Relaxed structures from a DFT study of Mg at the coincidence interface of Rh(111) with Al-terminated α-Al2O3(0001)

They can include metastable forms and reference structures, such as a clean host or a free molecule. Learned potentials proposed many of the starting structures, and made any amorphous part.

A periodic cell (Al32MgO48Rh83), relaxed in r2SCAN with the first 28 atoms held:
164
Lattice="8.0621 4.6547 0 -8.0621 4.6547 0 0 0 24.9" pbc="T T T"
O 1.308 0.843 20.363
O 2.65 3.04 20.363
O 0.077 3.103 20.363
O -2.723 3.17 20.363
O 5.339 3.17 20.363
O -3.954 5.43 20.363
O -1.381 5.367 20.363
O 4.108 5.43 20.363
O 6.681 5.367 20.363
O 1.308 5.498 20.363
O 2.65 7.694 20.363
O 0.077 7.758 20.363
Al -1.342 2.329 20.955
Al -5.374 4.656 20.955
Al 2.689 4.656 20.955
Al -1.342 6.983 20.955
Rh 0.012 1.549 23.277
Rh 2.687 1.564 23.277
Rh -4.019 3.876 23.277
Rh -1.344 3.892 23.277
Rh 1.336 3.872 23.277
Rh 4.043 3.876 23.277
Rh 6.718 3.892 23.277
Rh -2.695 6.2 23.277
Rh 0.012 6.203 23.277
Rh 2.687 6.219 23.277
Rh 5.367 6.2 23.277
Rh 1.336 8.527 23.277
Rh -1.343 0.787 0.539
Rh -5.374 3.115 0.54
Rh -2.679 3.094 0.538
Rh -0.013 3.098 0.541
Rh 2.688 3.115 0.541
Rh -6.71 5.422 0.541
Rh -4.043 5.425 0.54
Rh -1.344 5.441 0.541
Rh 1.352 5.421 0.541
Rh 4.019 5.425 0.538
Rh -2.679 7.75 0.541
Rh -0.012 7.752 0.541
Rh -1.345 2.325 2.728
Rh 1.342 2.326 2.705
Rh 4.03 2.327 2.709
Rh -5.375 4.654 2.727
Rh -2.689 4.655 2.708
Rh -0.002 4.653 2.709
Rh 2.685 4.653 2.729
Rh 5.374 4.654 2.706
Rh -1.345 6.981 2.727
Rh 1.343 6.98 2.706
Rh 4.031 6.98 2.709
Rh 0.001 9.306 2.712
Rh -0.001 1.546 4.913
Rh 2.686 1.55 4.912
Rh -4.032 3.876 4.911
Rh -1.349 3.876 4.913
Rh 1.337 3.875 4.922
Rh 4.028 3.879 4.914
Rh 6.718 3.878 4.913
Rh -2.69 6.208 4.922
Rh -0.002 6.202 4.913
Rh 2.685 6.204 4.911
Rh 5.372 6.205 4.921
Rh 1.347 8.528 4.924
Rh 1.342 0.775 7.115
Rh -2.694 3.098 7.118
Rh -0.002 3.104 7.101
Rh 2.692 3.103 7.116
Rh -4.037 5.422 7.118
Rh -1.345 5.422 7.116
Rh 1.345 5.433 7.119
Rh 4.027 5.432 7.118
Rh 6.716 5.428 7.113
Rh -2.691 7.75 7.102
Rh -0.006 7.754 7.116
Rh 2.681 7.757 7.112
Rh -1.373 2.31 9.294
Rh 1.339 2.328 9.255
Rh -5.369 4.642 9.301
Rh -2.702 4.638 9.29
Rh -0.003 4.642 9.3
Rh 2.687 4.667 9.301
Rh 5.372 4.679 9.283
Rh 8.057 4.653 9.307
Rh -4.027 6.981 9.3
Rh -1.352 6.978 9.272
Rh 1.353 6.975 9.288
Rh 4.04 6.971 9.344
Rh 0.001 1.611 11.419
Rh -1.416 3.849 11.442
Rh 1.406 3.829 11.443
Rh 4.016 3.94 11.438
Rh -2.622 6.161 11.444
Rh -1.402 8.493 11.421
Rh -4.032 3.908 11.527
Rh -5.444 6.16 11.46
Rh 2.653 6.182 11.523
Rh 0.002 6.277 11.458
Rh 1.422 8.479 11.466
Mg 5.38 6.182 11.869
Al 0 0.004 13.337
Al -0.004 4.641 13.35
Al 4.032 2.331 13.351
O 0.043 1.643 13.848
O 2.578 1.551 13.833
O 1.397 3.78 13.838
O -1.452 3.853 13.826
O 6.619 3.859 13.825
O -4.008 3.951 13.781
O 4.073 3.981 13.823
O -2.615 6.135 13.822
O 5.42 6.149 13.841
O 2.614 6.186 13.78
O 0.02 6.298 13.816
O 1.404 8.451 13.825
Al -4.047 2.336 14.511
Al 2.667 4.635 14.743
Al -5.383 4.68 14.742
Al -1.319 2.321 14.776
Al -1.345 6.984 14.783
Al 5.413 4.636 15.012
Al -2.69 4.699 14.988
Al 1.301 6.956 14.982
Al 1.342 2.325 15.052
O -5.289 3.104 15.847
O -2.73 3.034 15.867
O 3.974 5.498 15.87
O -1.341 0.886 16.007
O -0.116 3.047 16.006
O 2.697 3.232 15.995
O -6.609 5.355 15.999
O -4.129 5.379 15.984
O 1.433 5.373 15.981
O -1.356 5.527 15.98
O -2.597 7.719 15.985
O -0.078 7.698 15.98
Al 4.043 2.345 16.909
Al -0.021 4.66 16.909
Al 0.011 9.286 16.91
Al -4.03 2.33 17.052
Al -1.292 2.292 17.418
Al 2.636 4.634 17.399
Al -5.369 4.718 17.404
Al -1.344 6.982 17.393
O 0.05 1.424 18.197
O 2.776 1.657 18.192
O -4.03 3.781 18.186
O 4.053 3.805 18.162
O -1.288 3.936 18.166
O 1.214 3.907 18.191
O 6.813 3.948 18.187
O 0.015 6.093 18.184
O -2.794 6.251 18.184
O 2.772 6.261 18.186
O 5.286 6.256 18.191
O 1.271 8.553 18.161
Al 1.346 2.33 19.268
Al -2.685 4.661 19.255
Al 5.379 4.651 19.255
Al 1.34 6.982 19.254
Al 4.033 2.331 19.501
Al -8.059 4.654 19.503
Al -0.001 4.655 19.501
Al -4.03 2.328 19.551

A periodic cell (Al32O48Rh84), relaxed in r2SCAN with the first 28 atoms held:
164
Lattice="8.0621 4.6547 0 -8.0621 4.6547 0 0 0 24.9" pbc="T T T"
O 1.308 0.843 20.363
O 2.65 3.04 20.363
O 0.077 3.103 20.363
O -2.723 3.17 20.363
O 5.339 3.17 20.363
O -3.954 5.43 20.363
O -1.381 5.367 20.363
O 4.108 5.43 20.363
O 6.681 5.367 20.363
O 1.308 5.498 20.363
O 2.65 7.694 20.363
O 0.077 7.758 20.363
Al -1.342 2.329 20.955
Al -5.374 4.656 20.955
Al 2.689 4.656 20.955
Al -1.342 6.983 20.955
Rh 0.012 1.549 23.277
Rh 2.687 1.564 23.277
Rh -4.019 3.876 23.277
Rh -1.344 3.892 23.277
Rh 1.336 3.872 23.277
Rh 4.043 3.876 23.277
Rh 6.718 3.892 23.277
Rh -2.695 6.2 23.277
Rh 0.012 6.203 23.277
Rh 2.687 6.219 23.277
Rh 5.367 6.2 23.277
Rh 1.336 8.527 23.277
Rh -1.342 0.788 0.543
Rh -5.373 3.116 0.542
Rh -2.678 3.096 0.542
Rh -0.012 3.099 0.543
Rh 2.689 3.116 0.543
Rh -6.708 5.423 0.543
Rh -4.042 5.427 0.543
Rh -1.343 5.443 0.543
Rh 1.353 5.423 0.543
Rh 4.02 5.426 0.541
Rh -2.677 7.751 0.543
Rh -0.011 7.753 0.543
Rh -4.031 2.328 2.714
Rh -1.343 2.327 2.733
Rh 1.344 2.328 2.711
Rh 4.031 2.329 2.714
Rh -8.061 4.654 2.714
Rh -5.374 4.656 2.733
Rh -2.688 4.656 2.712
Rh -0.001 4.654 2.714
Rh 2.687 4.655 2.733
Rh 5.376 4.655 2.711
Rh -1.343 6.983 2.733
Rh 1.344 6.982 2.711
Rh -2.688 1.552 4.923
Rh 0.001 1.551 4.923
Rh 2.688 1.553 4.923
Rh -6.716 3.878 4.924
Rh -4.03 3.879 4.922
Rh -1.346 3.878 4.924
Rh 1.343 3.88 4.923
Rh 4.032 3.882 4.924
Rh 6.719 3.88 4.923
Rh -2.688 6.207 4.924
Rh 0.001 6.205 4.923
Rh 2.688 6.207 4.922
Rh -1.345 0.778 7.126
Rh -5.371 3.103 7.131
Rh -2.69 3.101 7.131
Rh -0.003 3.104 7.122
Rh 2.69 3.106 7.122
Rh 5.375 3.105 7.123
Rh -6.716 5.428 7.122
Rh -4.032 5.429 7.126
Rh -1.343 5.43 7.123
Rh 1.347 5.432 7.126
Rh 4.03 5.435 7.131
Rh 0.002 7.759 7.123
Rh -1.355 2.322 9.308
Rh 1.344 2.327 9.271
Rh 4.031 2.33 9.312
Rh -5.364 4.649 9.309
Rh -2.698 4.649 9.295
Rh -8.06 4.654 9.312
Rh -0.002 4.654 9.312
Rh 2.687 4.668 9.308
Rh 5.375 4.667 9.296
Rh -1.344 6.983 9.287
Rh 1.354 6.975 9.295
Rh -4.031 2.328 9.359
Rh -0.008 1.641 11.455
Rh -1.432 3.83 11.474
Rh 1.424 3.838 11.455
Rh 6.633 3.842 11.456
Rh 4.031 3.977 11.474
Rh -5.452 6.154 11.456
Rh -2.617 6.151 11.455
Rh 0.009 6.295 11.455
Rh 1.427 8.482 11.474
Rh -4.032 3.908 11.558
Rh 2.658 6.191 11.557
Rh 5.398 6.189 11.558
Al 0.002 0.004 13.346
Al 4.028 2.327 13.346
Al 0.003 4.652 13.345
O 0.055 1.647 13.84
O 2.578 1.551 13.839
O 1.399 3.785 13.84
O -1.445 3.866 13.826
O 6.623 3.851 13.821
O -4.009 3.961 13.776
O 4.071 3.974 13.826
O -2.615 6.138 13.822
O 5.434 6.147 13.776
O 2.607 6.185 13.776
O 0.024 6.303 13.821
O 1.406 8.453 13.826
Al -4.031 2.328 14.459
Al -1.318 2.322 14.747
Al 2.67 4.636 14.747
Al -5.382 4.68 14.747
Al -1.343 6.982 14.786
Al 5.415 4.633 14.988
Al -2.688 4.701 14.988
Al 1.305 6.959 14.987
Al 1.344 2.328 15.055
O -2.728 3.027 15.841
O -5.286 3.106 15.841
O 3.986 5.506 15.841
O -1.34 0.886 15.984
O -0.118 3.047 15.999
O 2.698 3.235 15.999
O -6.609 5.357 15.999
O -4.127 5.379 15.985
O 1.438 5.374 15.985
O -1.356 5.528 15.982
O -2.596 7.721 15.982
O -0.077 7.699 15.982
Al 4.046 2.346 16.907
Al -0.023 4.659 16.907
Al 0.009 9.288 16.907
Al -4.03 2.328 17.032
Al -1.292 2.292 17.405
Al 2.632 4.63 17.405
Al -5.368 4.717 17.405
Al -1.343 6.983 17.393
O 0.047 1.424 18.192
O 2.777 1.656 18.192
O -4.027 3.778 18.179
O 4.053 3.806 18.161
O -1.289 3.934 18.161
O 1.21 3.905 18.192
O 6.812 3.95 18.184
O 0.015 6.092 18.184
O -2.793 6.252 18.184
O 2.775 6.26 18.179
O 5.287 6.255 18.179
O 1.271 8.553 18.161
Al 1.345 2.329 19.268
Al -2.685 4.66 19.253
Al 5.379 4.652 19.253
Al 1.34 6.982 19.253
Al -4.03 2.328 19.543
Al 4.033 2.331 19.501
Al -8.059 4.653 19.501
Al -0.002 4.655 19.501

A periodic cell (Al32MgO48Rh83), relaxed in r2SCAN with the first 28 atoms held:
164
Lattice="8.0621 4.6547 0 -8.0621 4.6547 0 0 0 24.9" pbc="T T T"
O 1.308 0.843 20.363
O 2.65 3.04 20.363
O 0.077 3.103 20.363
O -2.723 3.17 20.363
O 5.339 3.17 20.363
O -3.954 5.43 20.363
O -1.381 5.367 20.363
O 4.108 5.43 20.363
O 6.681 5.367 20.363
O 1.308 5.498 20.363
O 2.65 7.694 20.363
O 0.077 7.758 20.363
Al -1.342 2.329 20.955
Al -5.374 4.656 20.955
Al 2.689 4.656 20.955
Al -1.342 6.983 20.955
Rh 0.012 1.549 23.277
Rh 2.687 1.564 23.277
Rh -4.019 3.876 23.277
Rh -1.344 3.892 23.277
Rh 1.336 3.872 23.277
Rh 4.043 3.876 23.277
Rh 6.718 3.892 23.277
Rh -2.695 6.2 23.277
Rh 0.012 6.203 23.277
Rh 2.687 6.219 23.277
Rh 5.367 6.2 23.277
Rh 1.336 8.527 23.277
Rh -1.341 0.788 0.541
Rh -5.373 3.115 0.542
Rh -2.678 3.095 0.54
Rh -0.012 3.1 0.542
Rh 2.689 3.115 0.54
Rh -6.71 5.422 0.541
Rh -4.043 5.426 0.539
Rh -1.342 5.444 0.54
Rh 1.353 5.422 0.54
Rh 4.019 5.427 0.54
Rh -2.679 7.75 0.542
Rh -0.012 7.754 0.541
Rh 0 0 2.715
Rh -4.027 2.325 2.716
Rh -1.342 2.329 2.726
Rh 1.342 2.328 2.705
Rh 4.027 2.325 2.716
Rh -5.374 4.653 2.726
Rh -2.688 4.655 2.705
Rh 0 4.659 2.716
Rh 2.688 4.655 2.728
Rh 5.374 4.654 2.705
Rh -1.345 6.983 2.726
Rh 1.345 6.983 2.705
Rh -2.694 1.555 4.91
Rh 0.001 1.55 4.921
Rh 2.693 1.555 4.909
Rh -6.719 3.88 4.922
Rh -4.035 3.884 4.919
Rh -1.347 3.873 4.92
Rh 1.346 3.873 4.92
Rh 4.036 3.884 4.92
Rh 6.719 3.88 4.922
Rh -2.681 6.207 4.92
Rh 0 6.199 4.909
Rh 2.68 6.207 4.92
Rh -1.346 0.778 7.114
Rh 1.347 0.778 7.113
Rh -5.385 3.11 7.133
Rh -2.69 3.102 7.121
Rh -0.001 3.091 7.133
Rh 2.691 3.103 7.122
Rh -4.031 5.434 7.12
Rh -1.341 5.429 7.121
Rh 1.343 5.427 7.122
Rh 4.029 5.434 7.121
Rh -2.676 7.763 7.134
Rh -0.001 7.755 7.114
Rh -4.03 2.326 9.319
Rh -1.347 2.332 9.303
Rh 1.345 2.332 9.289
Rh 4.028 2.326 9.319
Rh -5.37 4.654 9.303
Rh -2.688 4.654 9.284
Rh 0 4.657 9.319
Rh 2.687 4.655 9.299
Rh 5.369 4.653 9.29
Rh -1.348 6.978 9.303
Rh 1.346 6.977 9.289
Mg -0.001 0 9.404
Rh 2.597 1.5 11.478
Rh 0 1.681 11.505
Rh -1.423 3.844 11.481
Rh 1.42 3.841 11.481
Rh 6.604 3.814 11.505
Rh -4.023 3.963 11.48
Rh 4.024 3.963 11.482
Rh -2.62 6.156 11.481
Rh 2.615 6.157 11.482
Rh 5.462 6.154 11.478
Rh -0.001 6.308 11.478
Rh 1.455 8.468 11.505
Al 0.001 0.001 13.408
Al -4.029 2.327 13.418
Al 4.029 2.326 13.418
Al 0 4.657 13.418
O 2.569 1.522 13.816
O 0.034 1.663 13.822
O 1.427 3.793 13.817
O -1.459 3.851 13.817
O 6.606 3.853 13.82
O -3.997 3.994 13.817
O 4.065 3.994 13.817
O -2.604 6.12 13.817
O 5.46 6.119 13.816
O 2.572 6.178 13.816
O 0.034 6.324 13.816
O 1.423 8.449 13.822
Al -1.343 2.328 14.794
Al -5.375 4.655 14.794
Al 2.688 4.655 14.793
Al -1.343 6.983 14.794
Al 1.344 2.327 15.053
Al -2.687 4.655 15.052
Al 5.376 4.655 15.053
Al 1.344 6.983 15.053
O -1.338 0.874 15.982
O -2.605 3.05 15.979
O -0.086 3.06 15.98
O -5.369 3.201 15.98
O 2.694 3.201 15.979
O -6.635 5.378 15.982
O -4.118 5.388 15.98
O 1.426 5.377 15.979
O 3.945 5.387 15.979
O -1.337 5.528 15.979
O -2.605 7.705 15.98
O -0.087 7.713 15.982
Al 0.001 0.001 16.916
Al -4.03 2.328 16.916
Al 4.032 2.328 16.916
Al 0.001 4.655 16.916
Al -1.343 2.328 17.396
Al -5.374 4.656 17.396
Al 2.688 4.655 17.395
Al -1.342 6.983 17.396
O 0.02 1.446 18.187
O 2.772 1.623 18.187
O -4.011 3.773 18.186
O 4.052 3.773 18.186
O -1.26 3.95 18.187
O 1.243 3.917 18.186
O 6.802 3.95 18.187
O 0.02 6.1 18.187
O -2.789 6.244 18.186
O 5.273 6.244 18.187
O 2.771 6.277 18.186
O 1.242 8.571 18.187
Al 1.345 2.329 19.243
Al -2.686 4.655 19.243
Al 5.376 4.656 19.243
Al 1.345 6.983 19.243
Al 0.001 0.001 19.494
Al -4.03 2.328 19.494
Al 4.032 2.328 19.494
Al 0.001 4.656 19.494

A periodic cell (Al32MgO48Rh83), relaxed in r2SCAN with the first 28 atoms held:
164
Lattice="8.0621 4.6547 0 -8.0621 4.6547 0 0 0 24.9" pbc="T T T"
O 1.308 0.843 20.363
O 2.65 3.04 20.363
O 0.077 3.103 20.363
O -2.723 3.17 20.363
O 5.339 3.17 20.363
O -3.954 5.43 20.363
O -1.381 5.367 20.363
O 4.108 5.43 20.363
O 6.681 5.367 20.363
O 1.308 5.498 20.363
O 2.65 7.694 20.363
O 0.077 7.758 20.363
Al -1.342 2.329 20.955
Al -5.374 4.656 20.955
Al 2.689 4.656 20.955
Al -1.342 6.983 20.955
Rh 0.012 1.549 23.277
Rh 2.687 1.564 23.277
Rh -4.019 3.876 23.277
Rh -1.344 3.892 23.277
Rh 1.336 3.872 23.277
Rh 4.043 3.876 23.277
Rh 6.718 3.892 23.277
Rh -2.695 6.2 23.277
Rh 0.012 6.203 23.277
Rh 2.687 6.219 23.277
Rh 5.367 6.2 23.277
Rh 1.336 8.527 23.277
Rh -1.344 0.788 0.542
Rh -5.374 3.116 0.539
Rh -2.677 3.096 0.539
Rh -0.01 3.098 0.541
Rh 2.687 3.115 0.541
Rh -6.708 5.424 0.541
Rh -4.041 5.425 0.541
Rh -1.344 5.443 0.54
Rh 1.353 5.424 0.542
Rh 4.02 5.425 0.538
Rh -2.677 7.752 0.539
Rh -0.011 7.752 0.539
Rh -0.001 0.001 2.707
Rh -4.031 2.328 2.707
Rh -1.344 2.326 2.725
Rh 1.344 2.328 2.712
Rh -5.372 4.655 2.725
Rh -2.683 4.653 2.713
Rh 0.001 4.656 2.707
Rh 2.686 4.657 2.725
Rh 5.371 4.653 2.713
Rh -4.031 6.981 2.707
Rh -1.343 6.983 2.727
Rh 1.344 6.987 2.713
Rh -2.683 1.557 4.92
Rh 0.002 1.553 4.921
Rh 2.685 1.552 4.921
Rh -4.037 3.881 4.92
Rh -1.352 3.884 4.905
Rh 1.345 3.878 4.922
Rh 4.04 3.884 4.905
Rh -2.692 6.212 4.919
Rh -0.002 6.2 4.919
Rh 2.688 6.2 4.919
Rh -1.338 8.535 4.919
Rh 1.343 8.525 4.906
Rh -1.333 0.782 7.133
Rh -2.689 3.105 7.12
Rh -0.01 3.109 7.105
Rh 2.698 3.11 7.105
Rh 5.378 3.105 7.122
Rh -6.717 5.42 7.106
Rh -4.042 5.438 7.133
Rh -1.346 5.432 7.121
Rh 1.343 5.419 7.134
Rh 4.034 5.432 7.119
Rh 0 7.756 7.121
Rh 2.687 7.755 7.119
Rh -4.031 2.328 9.321
Rh -1.345 2.33 9.302
Mg 1.343 2.328 9.301
Rh -5.377 4.653 9.301
Rh -2.686 4.654 9.287
Rh -0.003 4.658 9.323
Rh 2.689 4.655 9.301
Rh 5.372 4.654 9.287
Rh -4.028 6.983 9.323
Rh -1.344 6.982 9.301
Rh 1.343 6.983 9.287
Rh -0.001 9.306 9.324
Rh -0.013 1.61 11.472
Rh -1.407 3.826 11.476
Rh 6.634 3.835 11.485
Rh -6.643 3.852 11.476
Rh 1.4 3.859 11.472
Rh -4.022 3.959 11.479
Rh 4.015 3.959 11.477
Rh -5.421 6.166 11.472
Rh -2.609 6.156 11.485
Rh 2.611 6.174 11.479
Rh 5.439 6.157 11.479
Rh 0.003 6.3 11.485
Al 0.001 0.01 13.426
Al -4.03 2.328 13.424
Al 4.023 2.323 13.426
Al 0.009 4.65 13.426
O 2.565 1.529 13.837
O 0.042 1.671 13.836
O 1.426 3.785 13.837
O -1.458 3.851 13.815
O 6.603 3.851 13.81
O -3.999 3.998 13.814
O 4.065 3.993 13.816
O -2.604 6.12 13.811
O 5.462 6.12 13.814
O 2.57 6.176 13.814
O 0.034 6.322 13.81
O 1.426 8.448 13.815
Al -1.341 2.329 14.795
Al -5.376 4.657 14.795
Al 2.687 4.653 14.795
Al -1.343 6.983 14.789
Al -2.687 4.655 15.05
Al 5.375 4.655 15.05
Al 1.345 6.983 15.05
Al 1.345 2.328 15.063
O -1.339 0.872 15.981
O -2.606 3.05 15.977
O -0.09 3.06 15.991
O -5.368 3.2 15.977
O 2.695 3.205 15.991
O -6.634 5.375 15.991
O -4.115 5.386 15.982
O 1.426 5.38 15.981
O 3.945 5.388 15.977
O -1.337 5.529 15.977
O -2.605 7.704 15.977
O -0.087 7.715 15.976
Al 0 0 16.917
Al -4.03 2.328 16.915
Al 4.033 2.328 16.917
Al 0.001 4.657 16.917
Al -1.341 2.329 17.396
Al -5.375 4.656 17.396
Al 2.689 4.654 17.396
Al -1.343 6.983 17.393
O 0.02 1.445 18.189
O 2.772 1.623 18.189
O -4.011 3.773 18.186
O 4.053 3.773 18.188
O 1.242 3.918 18.189
O 6.802 3.949 18.186
O -1.261 3.951 18.188
O 0.02 6.101 18.186
O -2.788 6.244 18.186
O 5.274 6.245 18.186
O 2.772 6.277 18.186
O 1.242 8.569 18.188
Al 1.345 2.329 19.243
Al -2.686 4.656 19.242
Al 5.376 4.656 19.242
Al 1.345 6.983 19.242
Al 0.001 0.001 19.494
Al -4.03 2.328 19.494
Al 4.032 2.329 19.494
Al 0.001 4.656 19.494

A periodic cell (Al32MgO48Rh83), relaxed in r2SCAN with the first 28 atoms held:
164
Lattice="8.0621 4.6547 0 -8.0621 4.6547 0 0 0 24.9" pbc="T T T"
O 1.308 0.843 20.363
O 2.65 3.04 20.363
O 0.077 3.103 20.363
O -2.723 3.17 20.363
O 5.339 3.17 20.363
O -3.954 5.43 20.363
O -1.381 5.367 20.363
O 4.108 5.43 20.363
O 6.681 5.367 20.363
O 1.308 5.498 20.363
O 2.65 7.694 20.363
O 0.077 7.758 20.363
Al -1.342 2.329 20.955
Al -5.374 4.656 20.955
Al 2.689 4.656 20.955
Al -1.342 6.983 20.955
Rh 0.012 1.549 23.277
Rh 2.687 1.564 23.277
Rh -4.019 3.876 23.277
Rh -1.344 3.892 23.277
Rh 1.336 3.872 23.277
Rh 4.043 3.876 23.277
Rh 6.718 3.892 23.277
Rh -2.695 6.2 23.277
Rh 0.012 6.203 23.277
Rh 2.687 6.219 23.277
Rh 5.367 6.2 23.277
Rh 1.336 8.527 23.277
Rh -1.343 0.79 0.541
Rh -5.374 3.117 0.539
Rh -2.677 3.095 0.541
Rh -0.013 3.098 0.54
Rh 2.688 3.117 0.539
Rh -6.707 5.422 0.542
Rh -4.043 5.426 0.538
Rh -1.343 5.445 0.542
Rh 1.354 5.422 0.539
Rh 4.018 5.425 0.541
Rh -2.677 7.75 0.539
Rh -0.013 7.753 0.538
Rh 0.001 0.001 2.707
Rh -4.031 2.327 2.707
Rh -1.343 2.328 2.732
Rh 1.344 2.327 2.704
Rh 4.031 2.328 2.708
Rh -5.371 4.653 2.734
Rh -2.687 4.657 2.704
Rh -0.001 4.656 2.707
Rh 2.684 4.653 2.734
Rh 5.373 4.655 2.704
Rh -1.344 6.986 2.734
Rh 1.343 6.982 2.704
Rh -2.686 1.552 4.921
Rh -0.001 1.553 4.92
Rh 2.682 1.556 4.919
Rh -4.038 3.883 4.906
Rh -1.345 3.878 4.92
Rh 1.351 3.884 4.907
Rh 4.037 3.88 4.919
Rh -2.689 6.201 4.92
Rh 0.003 6.2 4.918
Rh 2.691 6.212 4.918
Rh -1.344 8.525 4.906
Rh 1.337 8.535 4.919
Rh 1.334 0.78 7.134
Rh -5.377 3.107 7.12
Rh -2.695 3.108 7.105
Rh 0.008 3.108 7.104
Rh 2.691 3.107 7.119
Rh -4.036 5.432 7.119
Rh -1.342 5.42 7.133
Rh 1.348 5.431 7.121
Rh 4.039 5.437 7.133
Rh 6.718 5.421 7.105
Rh -2.686 7.753 7.12
Rh -0.003 7.755 7.12
Mg -1.344 2.327 9.305
Rh 1.345 2.328 9.288
Rh 4.031 2.327 9.32
Rh -5.374 4.654 9.3
Rh -2.69 4.655 9.288
Rh 0.001 4.657 9.323
Rh 2.684 4.654 9.3
Rh 5.375 4.653 9.289
Rh -1.344 6.985 9.3
Rh 1.343 6.982 9.286
Rh 4.028 6.983 9.324
Rh 0 9.307 9.323
Rh 0.016 1.605 11.468
Rh -6.638 3.832 11.484
Rh 1.401 3.823 11.477
Rh -1.401 3.866 11.468
Rh 6.639 3.856 11.476
Rh -4.014 3.956 11.476
Rh 4.024 3.959 11.479
Rh -5.443 6.16 11.479
Rh -2.616 6.171 11.479
Rh 2.605 6.158 11.484
Rh 5.411 6.164 11.468
Rh -0.002 6.3 11.484
Al 0.001 0.012 13.426
Al -4.021 2.321 13.427
Al 4.031 2.328 13.424
Al -0.01 4.65 13.426
O 2.569 1.523 13.813
O 0.029 1.673 13.838
O -1.462 3.844 13.838
O 1.425 3.794 13.813
O 6.604 3.852 13.813
O -3.997 3.993 13.813
O 4.065 3.997 13.813
O -2.602 6.119 13.813
O 5.466 6.122 13.837
O 2.572 6.178 13.811
O 0.033 6.322 13.811
O 1.427 8.448 13.811
Al -1.343 2.328 14.809
Al -5.373 4.654 14.79
Al 2.687 4.655 14.79
Al -1.343 6.984 14.79
Al 1.344 6.983 15.048
Al 1.341 2.328 15.053
Al -2.685 4.653 15.053
Al 5.377 4.659 15.053
O -1.339 0.872 15.992
O -2.606 3.053 15.992
O -0.084 3.06 15.993
O -5.368 3.2 15.976
O 2.693 3.201 15.977
O -6.634 5.376 15.981
O -4.117 5.388 15.977
O 1.425 5.378 15.976
O 3.942 5.387 15.981
O -1.337 5.532 15.981
O -2.606 7.706 15.977
O -0.086 7.716 15.976
Al 0.001 0 16.918
Al -4.031 2.328 16.918
Al 4.032 2.328 16.915
Al 0.001 4.657 16.918
Al -1.343 2.328 17.402
Al -5.374 4.656 17.394
Al 2.689 4.656 17.394
Al -1.343 6.982 17.394
O 0.021 1.445 18.19
O 2.771 1.623 18.186
O -4.013 3.773 18.188
O 4.052 3.773 18.186
O 1.244 3.918 18.188
O 6.803 3.948 18.188
O -1.26 3.951 18.191
O 0.021 6.101 18.186
O -2.789 6.244 18.186
O 5.272 6.243 18.19
O 2.771 6.277 18.186
O 1.243 8.571 18.186
Al 1.345 2.329 19.243
Al -2.687 4.656 19.243
Al 5.376 4.655 19.243
Al 1.345 6.983 19.242
Al 0.001 0.001 19.494
Al -4.03 2.328 19.495
Al 4.032 2.328 19.494
Al 0.002 4.656 19.494
